Relaxed point defects in Bi2O2Te (I4/mmm)

Each is one defect in a periodic cell, named by the atoms that it adds and removes. Nearby atoms may have rearranged, and its site needn't be the most stable one. Unless it was free, the lattice is the bulk crystal's, which may come from another functional.

One interstitial Li atom (Bi24LiO24Te12, atomic moments summing to 0.8 μB), loosely relaxed in r2SCAN:
61
Lattice="7.9773 -7.9773 0 9.9716 1.9943 -6.3951 9.9716 1.9943 6.3951" pbc="T T T"
Bi 15.965 -3.996 -4.429
Bi 11.96 0.023 -4.432
Bi 15.952 0.012 -4.124
O 15.965 -5.983 -3.257
O 11.934 -2.021 -3.263
O 13.933 -4.028 -3.208
O 17.967 -3.998 -3.19
O 21.924 -3.985 -3.192
O 15.949 -2.057 -3.169
O 9.974 0.01 -3.212
O 11.972 2.006 -3.237
O 13.9 -0.017 -3.109
O 18.005 0.003 -3.114
Bi 13.964 -6.064 -2.081
Bi 9.917 -2.002 -2.083
Bi 9.965 -5.995 -2.001
Bi 21.935 -1.997 -1.98
Bi 9.982 1.987 -1.98
Bi 13.888 -2.075 -1.947
Bi 17.989 -2.041 -1.931
Bi 13.927 2.03 -1.923
Bi 18.024 2.06 -1.946
Bi 5.988 -2.017 -0.881
Te 15.948 -4.028 -0.072
Te 19.943 -3.99 -0.096
Te 23.925 -3.946 -0.067
Te 11.939 -0.014 -0.09
Te 19.974 0.005 -0.079
Te 8 -7.966 -0.017
Te 8.044 -4.067 -0.012
Te 11.936 -4.01 -0.021
Te 23.855 -0.067 -0.032
Te 15.957 -0.004 -0.039
Te 3.924 0.059 -0.001
Te 8.047 0.06 0.022
Bi 13.945 -1.994 1.911
Bi 17.941 -1.983 1.913
Bi 13.961 2.003 1.913
Bi 17.968 2.014 1.904
Bi 9.981 -5.971 1.997
Bi 13.957 -5.965 1.96
Bi 17.966 -5.947 1.959
Bi 9.974 -1.986 1.957
Bi 21.908 -2.024 1.958
Li 15.956 0.01 2.886
O 13.914 0.008 3.011
O 18.006 0.006 2.999
O 15.957 2.024 3.046
O 13.956 -3.981 3.133
O 17.962 -3.98 3.134
O 21.919 -3.996 3.139
O 15.957 -2.013 3.06
O 9.997 0.026 3.135
O 15.983 -5.956 3.188
O 9.965 -3.989 3.156
O 11.967 -2.004 3.178
O 19.938 -2.023 3.177
O 5.985 0.072 3.233
O 11.969 2.009 3.173
Bi 15.947 -3.918 4.316
Bi 12.033 -0.011 4.318

One interstitial P atom (Bi24O24PTe12, charge -1), loosely relaxed in r2SCAN:
61
Lattice="7.9773 -7.9773 0 9.9716 1.9943 -6.3951 9.9716 1.9943 6.3951" pbc="T T T"
Bi 12.012 0.042 -4.376
Bi 16.02 -3.94 -4.328
O 12.016 -1.991 -3.253
O 10.005 0.023 -3.201
O 15.954 -6.07 -3.109
O 13.899 -4.018 -3.059
O 21.973 -4.008 -3.06
O 13.926 -0.024 -3.061
O 11.958 1.962 -3.118
O 15.952 1.998 -3.11
O 15.882 -2.017 -2.975
O 19.994 -2.023 -2.958
O 17.933 -4.069 -2.92
O 17.931 0.019 -2.921
Bi 10.044 -6.087 -1.998
Bi 13.976 -6.02 -1.979
Bi 5.915 -1.983 -1.995
Bi 10.023 -1.989 -2.026
Bi 13.916 -2.01 -1.888
Bi 21.965 -2.021 -1.879
Bi 9.99 1.917 -1.887
Bi 13.961 1.975 -1.901
Bi 17.934 2.002 -1.883
Bi 17.934 -2.035 -1.75
Te 7.99 -4.028 -0.967
Te 15.886 -4.082 0.04
Te 3.993 -0.03 0.011
Te 20.014 0.039 0.049
Te 7.999 -7.808 0.079
Te 4.2 -4.003 0.059
Te 11.747 -4.034 0.085
Te 19.945 -4.014 0.06
Te 23.945 -4.009 0.056
Te 7.964 -0.232 0.066
Te 11.953 -0.038 0.065
Te 15.958 -0.032 0.068
P 7.958 -4.017 1.359
Bi 17.964 -2.014 1.939
Bi 13.957 1.952 1.927
Bi 13.9 -6.056 2.029
Bi 13.939 -2.049 1.968
Bi 21.974 -2.021 1.984
Bi 9.96 1.934 1.976
Bi 17.948 2.003 1.983
Bi 9.901 -5.932 2.079
Bi 6.032 -2.076 2.08
Bi 9.897 -2.084 2.089
O 17.947 -4.066 3.08
O 21.981 -4.031 3.136
O 15.902 -2.031 3.121
O 20.015 -2.027 3.137
O 13.914 -0.034 3.134
O 17.986 0.013 3.082
O 15.934 -6.064 3.19
O 13.921 -4.034 3.153
O 11.967 1.918 3.183
O 15.96 1.977 3.192
O 12.006 -2.039 3.315
O 9.962 0.015 3.283
Bi 15.919 -4.062 4.357
Bi 11.958 -0.051 4.407

One interstitial C atom (Bi24CO24Te12, charge +2), relaxed in r2SCAN:
61
Lattice="7.9773 -7.9773 0 9.9716 1.9943 -6.3951 9.9716 1.9943 6.3951" pbc="T T T"
Bi 15.791 -4.012 -4.474
Bi 11.961 -0.078 -4.398
O 18.274 -3.904 -3.461
O 12.059 1.928 -3.3
O 11.944 -5.934 -3.172
O 15.993 -5.925 -3.221
O 13.937 -3.981 -3.2
O 11.947 -2.012 -3.211
O 5.99 0.044 -3.185
O 9.976 -0.014 -3.169
O 13.973 -0.037 -3.163
O 15.908 -1.993 -3.109
O 17.91 0.02 -3.065
C 18.762 -2.819 -3.002
Bi 13.959 2.008 -2.055
Bi 9.953 -5.961 -1.976
Bi 13.927 -6.001 -1.961
Bi 13.906 -2.051 -1.974
Bi 6.01 -2.04 -1.965
Bi 17.98 2.051 -1.992
Bi 9.915 -2.051 -1.929
Bi 22.126 -2.009 -1.927
Bi 9.897 1.817 -1.9
Bi 17.617 -1.623 -1.45
Te 7.924 -3.912 -0.126
Te 4.153 -0.123 -0.096
Te 8.045 0.062 -0.131
Te 8 -7.944 -0.014
Te 11.935 -4.004 -0.004
Te 15.956 -3.97 -0.036
Te 19.948 -3.999 0.048
Te 23.958 -3.9 0.04
Te 19.934 -0.005 -0.002
Te 11.871 -0.043 0.094
Te 15.709 0.202 0.189
Bi 10.303 -6.357 1.561
Bi 18.006 -5.919 1.947
Bi 10.048 -1.852 1.911
Bi 14.031 -5.967 1.98
Bi 17.937 -1.983 1.993
Bi 21.861 -2.02 1.964
Bi 13.964 -1.948 1.97
Bi 13.936 2.024 1.994
Bi 17.921 1.986 1.976
Bi 6.03 -2.069 2.089
O 9.875 -4.333 2.921
O 12.061 -6.033 3.139
O 15.978 -5.974 3.22
O 13.988 -3.998 3.179
O 17.953 -3.954 3.158
O 11.904 -2.044 3.219
O 15.941 -1.994 3.197
O 19.899 -1.993 3.211
O 6.019 -0.004 3.171
O 9.955 0.008 3.153
O 13.9 -0.009 3.183
O 17.942 0.018 3.159
O 11.912 2 3.267
Bi 16.02 -3.963 4.437
Bi 11.957 0.015 4.429
Te 13.92 -2.055 6.328

One interstitial C atom (Bi24CO24Te12), loosely relaxed in r2SCAN:
61
Lattice="7.9773 -7.9773 0 9.9716 1.9943 -6.3951 9.9716 1.9943 6.3951" pbc="T T T"
Bi 15.789 -3.907 -4.439
Bi 11.957 -0.037 -4.395
C 19.126 -3.194 -3.433
O 11.95 1.968 -3.283
O 16.013 -5.917 -3.234
O 13.908 -3.988 -3.181
O 11.935 -1.982 -3.234
O 15.838 -1.965 -3.184
O 6.042 0.017 -3.182
O 13.934 0.014 -3.177
O 9.984 -4.005 -3.145
O 9.956 -0.02 -3.146
O 17.857 0.057 -3.108
O 18.02 -3.665 -2.973
O 19.602 -2.113 -2.947
Bi 9.978 -5.997 -1.995
Bi 13.968 -5.991 -1.984
Bi 6.001 -2.022 -1.999
Bi 13.893 -1.993 -1.962
Bi 13.932 2.09 -2.014
Bi 17.925 2.062 -2.012
Bi 9.914 -2.037 -1.95
Bi 22.093 -2.04 -1.942
Bi 9.979 1.869 -1.921
Bi 17.63 -1.633 -1.538
Te 4.241 -0.197 -0.201
Te 7.988 -3.987 -0.069
Te 15.945 -3.957 -0.04
Te 23.865 -3.986 -0.041
Te 23.955 -0.089 0.005
Te 8.072 0.023 0.017
Te 11.91 -0.044 0.029
Te 19.892 -0.02 0.028
Te 12.007 -4.005 0.079
Te 19.95 -4.029 0.14
Te 15.781 0.136 0.11
Bi 10.264 -6.359 1.395
Bi 13.988 -5.956 1.948
Bi 17.983 -5.941 1.921
Bi 21.863 -1.998 1.931
Bi 10.016 -1.824 1.883
Bi 5.958 -2.003 2.008
Bi 13.981 -2.015 1.963
Bi 17.965 -2.016 1.982
Bi 13.943 2.027 1.992
Bi 17.97 2.01 1.955
O 17.987 0.017 3.117
O 12.015 -5.96 3.151
O 15.963 -5.978 3.21
O 13.999 -3.986 3.187
O 17.959 -3.998 3.173
O 21.95 -3.982 3.185
O 11.931 -2.052 3.234
O 15.972 -2.044 3.187
O 5.95 0.03 3.159
O 9.989 0.023 3.154
O 13.941 -0.038 3.169
O 11.971 1.967 3.246
Bi 11.974 -0.016 4.419
Bi 16.025 -3.98 4.453
Te 9.96 1.988 6.367

One interstitial C atom (Bi24CO24Te12, charge +1, atomic moments summing to 0.7 μB), loosely relaxed in r2SCAN:
61
Lattice="7.9773 -7.9773 0 9.9716 1.9943 -6.3951 9.9716 1.9943 6.3951" pbc="T T T"
Bi 15.776 -3.92 -4.451
Bi 11.951 -0.05 -4.406
C 19.123 -3.18 -3.41
O 11.968 1.971 -3.313
O 16.008 -5.924 -3.23
O 9.973 -4.017 -3.153
O 13.915 -3.988 -3.176
O 11.933 -1.995 -3.23
O 15.842 -1.959 -3.173
O 6.036 0.011 -3.185
O 9.971 -0.018 -3.151
O 13.927 0.006 -3.174
O 17.852 0.064 -3.1
O 18.023 -3.648 -2.946
O 19.609 -2.097 -2.941
Bi 9.979 -5.996 -2.001
Bi 13.962 -6.009 -1.982
Bi 6 -2.017 -1.993
Bi 9.914 -2.046 -1.953
Bi 13.889 -2.002 -1.966
Bi 13.921 2.08 -2.05
Bi 17.929 2.07 -2.004
Bi 22.094 -2.018 -1.937
Bi 9.941 1.859 -1.922
Bi 17.622 -1.623 -1.55
Te 4.243 -0.213 -0.191
Te 7.964 -3.976 -0.05
Te 11.989 -4.012 0.047
Te 15.962 -3.958 -0.01
Te 23.912 -3.963 -0.012
Te 23.915 -0.093 -0.022
Te 8.072 0.03 -0.049
Te 19.895 -0.022 0.021
Te 19.974 -4.049 0.132
Te 11.906 -0.057 0.083
Te 15.782 0.131 0.089
Bi 10.268 -6.354 1.422
Bi 17.992 -5.934 1.925
Bi 21.87 -2.009 1.938
Bi 10.03 -1.818 1.889
Bi 13.997 -5.942 1.951
Bi 5.969 -2.003 2.027
Bi 13.987 -1.998 1.965
Bi 17.965 -2.015 1.981
Bi 13.94 2.029 1.976
Bi 17.968 2 1.96
O 12.008 -5.974 3.13
O 17.989 0.008 3.126
O 15.967 -5.969 3.208
O 13.989 -3.991 3.186
O 17.975 -3.991 3.175
O 21.945 -3.988 3.184
O 11.928 -2.048 3.229
O 15.971 -2.04 3.188
O 5.959 0.036 3.153
O 9.977 0.022 3.159
O 13.946 -0.037 3.174
O 11.97 1.971 3.241
Bi 16.024 -3.976 4.445
Bi 11.977 -0.008 4.416
Te 9.963 1.988 6.379

One interstitial Na atom (Bi24NaO24Te12, charge +1), loosely relaxed in r2SCAN:
61
Lattice="7.9773 -7.9773 0 9.9716 1.9943 -6.3951 9.9716 1.9943 6.3951" pbc="T T T"
Te 9.967 1.983 -6.326
Bi 15.988 -3.955 -4.46
Bi 11.979 0.026 -4.441
O 11.933 -1.987 -3.26
O 11.957 -5.95 -3.202
O 15.984 -5.946 -3.226
O 9.999 -4.029 -3.155
O 13.957 -3.989 -3.214
O 17.969 -3.971 -3.176
O 21.929 -3.971 -3.175
O 15.956 -2.007 -3.222
O 10 0.045 -3.171
O 13.936 0 -3.177
O 17.964 0.008 -3.178
O 11.971 2.023 -3.245
O 5.985 -0.001 -3.082
Bi 14.004 -5.941 -2.012
Bi 18.006 -5.93 -1.953
Bi 9.946 -1.989 -2.035
Bi 13.967 2 -1.952
Bi 17.969 2.029 -1.955
Bi 9.991 -5.947 -1.919
Bi 13.927 -2.004 -1.941
Bi 17.917 -1.965 -1.915
Bi 21.9 -2.021 -1.933
Bi 5.963 -1.684 -1.375
Te 15.936 0.002 -0.415
Te 15.967 -3.996 -0.074
Te 7.96 -3.995 -0.012
Te 11.964 -3.997 0.026
Te 23.914 -4.017 0
Te 3.947 0.018 -0.006
Te 8.007 0.014 -0.011
Te 11.951 0.028 -0.027
Te 19.922 0.015 -0.048
Te 19.945 -4.001 0.052
Bi 9.943 -5.919 2.021
Bi 13.947 -5.948 1.992
Bi 17.947 -5.935 2.02
Bi 13.853 -2.075 1.985
Bi 18.06 -2.072 1.988
Bi 9.953 -1.997 1.963
Bi 21.973 -1.969 1.961
Bi 13.841 2.108 1.998
Bi 18.102 2.119 1.966
Bi 5.98 -2.003 2.112
Na 15.97 -0.017 2.32
O 15.953 -2.102 3.078
O 9.99 0.017 3.13
O 13.861 -0.01 3.098
O 18.082 -0.004 3.065
O 15.955 -5.928 3.2
O 9.971 -3.978 3.183
O 13.91 -3.987 3.191
O 17.995 -3.986 3.209
O 11.936 -2.033 3.225
O 5.976 0.044 3.157
O 11.951 2.04 3.248
Bi 15.932 -3.88 4.384
Bi 11.995 -0.046 4.372
Te 13.944 -1.998 6.363

One interstitial Na atom (Bi24NaO24Te12, charge -1), loosely relaxed in r2SCAN:
61
Lattice="7.9773 -7.9773 0 9.9716 1.9943 -6.3951 9.9716 1.9943 6.3951" pbc="T T T"
Bi 15.962 -3.994 -4.445
Bi 11.955 0.022 -4.443
Bi 15.941 -0.004 -3.81
O 15.984 -5.967 -3.265
O 11.901 -2.055 -3.284
O 11.955 2.026 -3.27
O 13.907 -4.053 -3.233
O 17.989 -4.011 -3.224
O 9.99 0.019 -3.219
O 15.949 -2.198 -3.132
O 13.734 -0.03 -3.075
Bi 13.958 -6.047 -2.096
Bi 9.92 -2.018 -2.098
Bi 9.967 -5.994 -2.024
Bi 21.943 -1.99 -1.999
Bi 9.975 1.983 -1.998
Bi 18.072 2.102 -1.951
Bi 13.818 -2.119 -1.924
Bi 18.028 -2.088 -1.933
Bi 13.883 2.076 -1.928
Bi 5.999 -1.997 -0.4
Te 11.971 -3.971 -0.057
Te 15.979 -4.016 -0.104
Te 19.927 -3.992 -0.121
Te 23.903 -3.969 -0.096
Te 11.956 -0.001 -0.11
Te 19.95 -0.009 -0.101
Te 8.098 -4.13 -0.026
Te 23.82 -0.113 -0.022
Te 15.954 -0.007 -0.04
Te 3.877 0.113 0
Te 8.108 0.124 0.009
Bi 13.961 -5.963 1.942
Bi 17.972 -5.945 1.924
Bi 9.975 -1.992 1.939
Bi 13.931 -2.005 1.887
Bi 17.954 -1.996 1.88
Bi 21.91 -2.026 1.915
Bi 13.956 2.021 1.883
Bi 17.993 2.034 1.865
Bi 9.981 -5.969 1.953
O 18.131 0.004 2.935
O 15.964 -2.151 3.004
O 13.795 0.009 2.959
O 15.956 2.164 2.976
O 9.98 -4.001 3.127
O 13.943 -3.992 3.131
O 17.982 -3.99 3.122
O 21.898 -3.991 3.129
O 10.024 0.047 3.114
O 11.938 -5.96 3.174
O 16.01 -5.931 3.161
O 11.955 -2.013 3.17
O 19.934 -2.044 3.161
Na 15.964 0.009 3.22
O 5.996 0.199 3.236
O 11.967 2.022 3.162
O 8.157 -1.984 3.276
Bi 15.96 -3.931 4.311
Bi 12.024 0 4.309
Te 9.955 1.98 6.343

One interstitial Na atom (Bi24NaO24Te12, atomic moments summing to 0.7 μB), relaxed in r2SCAN:
61
Lattice="7.9773 -7.9773 0 9.9716 1.9943 -6.3951 9.9716 1.9943 6.3951" pbc="T T T"
Te 9.979 1.99 -6.375
Bi 15.985 -3.981 -4.432
Bi 11.975 0.036 -4.437
Bi 15.951 0.009 -4.094
O 11.924 -2.022 -3.267
O 15.993 -5.962 -3.242
O 13.93 -4.034 -3.216
O 17.975 -3.994 -3.183
O 21.919 -3.988 -3.183
O 15.951 -2.068 -3.163
O 9.993 0.037 -3.207
O 11.975 2.007 -3.23
O 13.889 -0.023 -3.107
O 18.014 0.006 -3.115
Bi 13.978 -6.038 -2.082
Bi 9.934 -1.989 -2.092
Bi 9.964 -5.996 -1.983
Bi 17.978 -5.976 -1.967
Bi 21.918 -2.006 -1.966
Bi 13.89 -2.068 -1.929
Bi 17.98 -2.027 -1.913
Bi 13.942 2.023 -1.905
Bi 18.022 2.05 -1.931
Bi 5.985 -2.014 -0.802
Te 15.954 -0.003 -0.16
Te 15.957 -4.023 -0.083
Te 19.942 -3.985 -0.065
Te 23.914 -3.954 -0.081
Te 11.935 -0.015 -0.098
Te 19.972 0.003 -0.1
Te 8.045 -4.078 0.009
Te 11.952 -4.002 0.008
Te 23.853 -0.072 -0.021
Te 3.913 0.063 0.017
Te 8.047 0.057 0.033
Bi 13.889 -2.05 1.907
Bi 9.965 -2 1.947
Bi 17.993 -2.044 1.916
Bi 13.909 2.058 1.918
Bi 18.03 2.08 1.895
Bi 9.983 -5.97 2.011
Bi 13.942 -5.977 1.957
Bi 17.951 -5.959 1.963
Bi 21.92 -2.014 1.962
Na 15.964 0.015 2.816
O 18.147 0.005 2.939
O 15.96 -2.147 3.02
O 13.785 0.006 2.965
O 15.956 2.171 2.992
O 13.933 -4 3.146
O 10.003 0.025 3.13
O 15.983 -5.951 3.18
O 9.963 -3.991 3.162
O 17.982 -4 3.154
O 21.893 -3.979 3.161
O 11.95 -2.028 3.181
O 19.947 -2.046 3.195
O 5.98 0.079 3.235
O 11.954 2.029 3.189
Bi 15.933 -3.94 4.32
Bi 12.014 -0.025 4.312

One interstitial Zn atom (Bi24O24Te12Zn, charge +2), relaxed in r2SCAN:
61
Lattice="7.9773 -7.9773 0 9.9716 1.9943 -6.3951 9.9716 1.9943 6.3951" pbc="T T T"
Bi 15.965 -3.959 -4.417
Bi 11.991 0.019 -4.418
Bi 15.952 0.007 -4.169
O 15.985 -5.959 -3.243
O 13.939 -4.011 -3.192
O 17.971 -3.983 -3.167
O 21.92 -3.996 -3.168
O 11.95 -2.005 -3.245
O 9.99 0.031 -3.204
O 11.982 2.008 -3.214
O 15.951 -2.018 -3.14
O 13.948 -0.012 -3.09
O 17.954 0.001 -3.091
O 15.951 2.021 -3.144
Bi 13.987 -6.047 -2.059
Bi 9.93 -1.977 -2.066
Bi 9.97 -5.997 -1.968
Bi 17.978 -5.966 -1.959
Bi 21.915 -2.024 -1.955
Bi 13.892 -2.074 -1.927
Bi 17.978 -2.027 -1.923
Bi 13.943 2.019 -1.923
Bi 18.013 2.044 -1.934
Bi 5.977 -2.016 -1.144
Te 11.886 -0.032 -0.05
Te 15.952 0.002 -0.108
Te 20.025 0.034 -0.069
Te 8.011 -7.934 0.001
Te 15.929 -4.073 -0.047
Te 7.984 -4.015 -0.013
Te 11.93 -4.029 0.005
Te 19.944 -3.988 -0.039
Te 23.948 -3.898 -0.047
Te 3.977 0.014 -0.032
Te 7.96 -0.023 0.008
Bi 13.843 -2.094 1.904
Bi 18.039 -2.088 1.918
Bi 13.859 2.089 1.916
Bi 18.073 2.124 1.889
Bi 9.974 -5.972 2.027
Bi 13.953 -5.985 1.969
Bi 17.95 -5.969 1.974
Bi 9.954 -1.996 1.963
Bi 21.928 -2.008 1.976
Zn 15.966 0.01 2.509
O 15.968 -2 3.045
O 13.933 0.006 2.983
O 18.004 0.013 2.963
O 15.965 2.015 3.03
O 9.98 0.01 3.15
O 15.971 -5.969 3.2
O 9.958 -3.994 3.182
O 13.94 -4.003 3.152
O 17.973 -3.999 3.154
O 21.91 -3.981 3.159
O 11.951 -2.023 3.187
O 19.951 -2.029 3.201
O 11.953 2.018 3.195
Bi 15.932 -3.954 4.342
Bi 11.998 -0.037 4.345
Te 13.956 -1.983 6.382

One interstitial Zn atom (Bi24O24Te12Zn), loosely relaxed in r2SCAN:
61
Lattice="7.9773 -7.9773 0 9.9716 1.9943 -6.3951 9.9716 1.9943 6.3951" pbc="T T T"
Bi 15.953 -3.988 -4.424
Bi 11.96 0.014 -4.425
Bi 15.937 0.008 -3.87
O 15.962 -5.986 -3.281
O 11.914 -2.043 -3.268
O 11.957 2.016 -3.256
O 13.924 -4.042 -3.22
O 17.976 -4.007 -3.213
O 9.97 -0.001 -3.234
O 15.951 -2.146 -3.121
O 13.78 -0.021 -3.053
O 18.086 0.001 -3.1
Bi 13.943 -6.066 -2.092
Bi 9.907 -2.029 -2.091
Bi 9.965 -5.995 -2.044
Bi 21.951 -1.979 -2.015
Bi 9.958 1.972 -2.004
Bi 13.832 -2.111 -1.922
Bi 18.019 -2.074 -1.936
Bi 13.883 2.07 -1.923
Bi 18.061 2.1 -1.932
Bi 6.004 -2.014 -0.454
Te 11.955 -3.985 -0.088
Te 15.963 -4.018 -0.08
Te 19.942 -3.988 -0.1
Te 23.933 -3.95 -0.066
Te 11.944 -0.005 -0.085
Te 15.955 -0.008 -0.075
Te 19.965 -0.003 -0.074
Te 8.105 -4.126 -0.05
Te 23.819 -0.109 -0.041
Te 3.883 0.121 -0.016
Te 8.094 0.113 0.007
Bi 13.924 -2.015 1.841
Bi 17.96 -2.002 1.834
Bi 13.945 2.018 1.84
Bi 17.989 2.034 1.834
Bi 17.961 -5.955 1.927
Bi 21.919 -2.013 1.915
Bi 9.98 -5.972 1.967
Bi 13.97 -5.976 1.958
Bi 9.967 -1.975 1.955
O 15.962 -2.019 3.004
O 13.936 0.005 2.961
O 17.983 0.001 2.95
O 15.956 2.021 2.996
O 9.98 -3.991 3.135
O 13.959 -3.974 3.112
O 17.963 -3.975 3.1
O 21.924 -4.002 3.1
O 19.926 -2.018 3.135
O 10.013 0.035 3.134
O 11.984 1.996 3.138
O 11.946 -5.96 3.182
O 15.997 -5.937 3.181
O 11.973 -1.995 3.154
Zn 15.956 0.006 3.336
O 5.991 0.166 3.269
Bi 15.962 -3.914 4.311
Bi 12.04 0.003 4.312
Te 9.988 1.977 6.314

One interstitial Zn atom (Bi24O24Te12Zn, charge +1, atomic moments summing to 0.7 μB), loosely relaxed in r2SCAN:
61
Lattice="7.9773 -7.9773 0 9.9716 1.9943 -6.3951 9.9716 1.9943 6.3951" pbc="T T T"
Bi 15.965 -3.974 -4.426
Bi 11.977 0.022 -4.428
Bi 15.952 0.011 -4.067
O 15.973 -5.975 -3.261
O 13.934 -4.022 -3.2
O 17.971 -3.994 -3.179
O 21.922 -3.986 -3.179
O 11.936 -2.016 -3.25
O 9.977 0.017 -3.225
O 11.976 2.003 -3.222
O 15.952 -2.055 -3.132
O 13.906 -0.015 -3.077
O 17.999 0.004 -3.08
O 15.954 2.064 -3.124
Bi 13.965 -6.055 -2.088
Bi 9.919 -2 -2.092
Bi 9.965 -5.995 -2.015
Bi 21.936 -1.998 -1.982
Bi 9.98 1.989 -1.982
Bi 13.878 -2.085 -1.928
Bi 17.995 -2.045 -1.923
Bi 13.921 2.035 -1.917
Bi 18.035 2.07 -1.926
Bi 5.993 -2.012 -0.778
Te 15.938 -4.048 -0.07
Te 19.945 -3.987 -0.074
Te 23.941 -3.92 -0.061
Te 11.909 -0.027 -0.081
Te 20.004 0.021 -0.077
Te 8.01 -7.962 -0.023
Te 8.049 -4.076 -0.008
Te 11.932 -4.008 -0.03
Te 23.859 -0.065 -0.015
Te 15.949 0.005 -0.007
Te 3.923 0.068 -0.004
Te 8.047 0.061 0.041
Bi 13.875 -2.066 1.846
Bi 18.033 2.081 1.848
Bi 17.998 -2.051 1.859
Bi 13.9 2.062 1.857
Bi 9.98 -5.972 2.009
Bi 13.958 -5.989 1.964
Bi 17.955 -5.968 1.958
Bi 9.956 -1.989 1.961
Bi 21.923 -2.006 1.952
O 13.901 0.006 2.943
Zn 15.953 0.005 2.928
O 18.014 0.007 2.934
O 15.963 -2.037 2.993
O 15.954 2.048 2.982
O 13.948 -3.991 3.128
O 17.966 -3.989 3.127
O 21.914 -3.988 3.131
O 15.981 -5.958 3.195
O 9.962 -3.988 3.171
O 11.964 -2.012 3.163
O 19.939 -2.021 3.163
O 9.996 0.019 3.151
O 11.966 2.009 3.165
Bi 15.941 -3.925 4.311
Bi 12.029 -0.021 4.313
